Relaxed point defects in DyRuGeSi (P21/m)

Each is one defect in a periodic cell, named by the atoms that it adds and removes. Nearby atoms may have rearranged, and its site needn't be the most stable one. Unless it was free, the lattice is the bulk crystal's, which may come from another functional.

One Dy vacancy (Dy11Ge12Ru12Si12), relaxed in r2SCAN:
47
Lattice="-2.7359 -4.0765 -8.1287 8.7961 -4.0765 0.0732 -6.0602 -4.0765 8.0556" pbc="T T T"
Dy -0.415 -5.075 -6.37
Ru 1.535 -7.148 -4.951
Ru 5.984 -7.143 -4.887
Si -0.634 -7.14 -4.111
Si 3.781 -7.138 -4.119
Si 2.299 -9.157 -3.979
Si -2.096 -5.075 -3.963
Si 2.294 -5.117 -4.005
Si -0.645 -3.058 -3.905
Ru 0.118 -9.171 -3.163
Ru -4.284 -5.075 -3.19
Ru 0.149 -5.144 -3.151
Ru 4.503 -5.11 -3.137
Dy -6.696 -7.13 -1.725
Dy -2.296 -7.126 -1.703
Dy 2.125 -7.138 -1.671
Dy 2.072 -3.06 -1.675
Ge -4.506 -9.172 -0.799
Ge -0.097 -9.176 -0.755
Ge -4.406 -5.065 -0.789
Ge -0.133 -5.072 -0.765
Ge -0.18 -1.052 -0.782
Ge 4.371 -5.133 -0.739
Ge 0.137 -11.23 0.769
Ge -4.315 -7.111 0.76
Ge 0.123 -7.124 0.769
Ge 4.437 -7.138 0.816
Ge 4.487 -3.078 0.782
Ge 0.152 -3.044 0.772
Dy -2.101 -9.167 1.652
Dy -2.076 -5.07 1.673
Dy 2.302 -5.091 1.711
Dy 6.684 -5.128 1.714
Dy 2.313 -9.191 1.758
Ru -4.538 -7.137 3.171
Ru -0.126 -7.14 3.164
Ru 4.282 -7.113 3.222
Ru -0.117 -3.045 3.167
Si -2.296 -7.149 3.997
Si 2.096 -7.127 4.014
Si -2.283 -3.031 4.011
Si -3.758 -5.087 4.066
Si 0.624 -5.095 4.108
Si 0.633 -9.196 4.152
Ru -5.914 -5.051 4.9
Ru -1.539 -5.094 4.929
Dy 0.43 -7.146 6.417
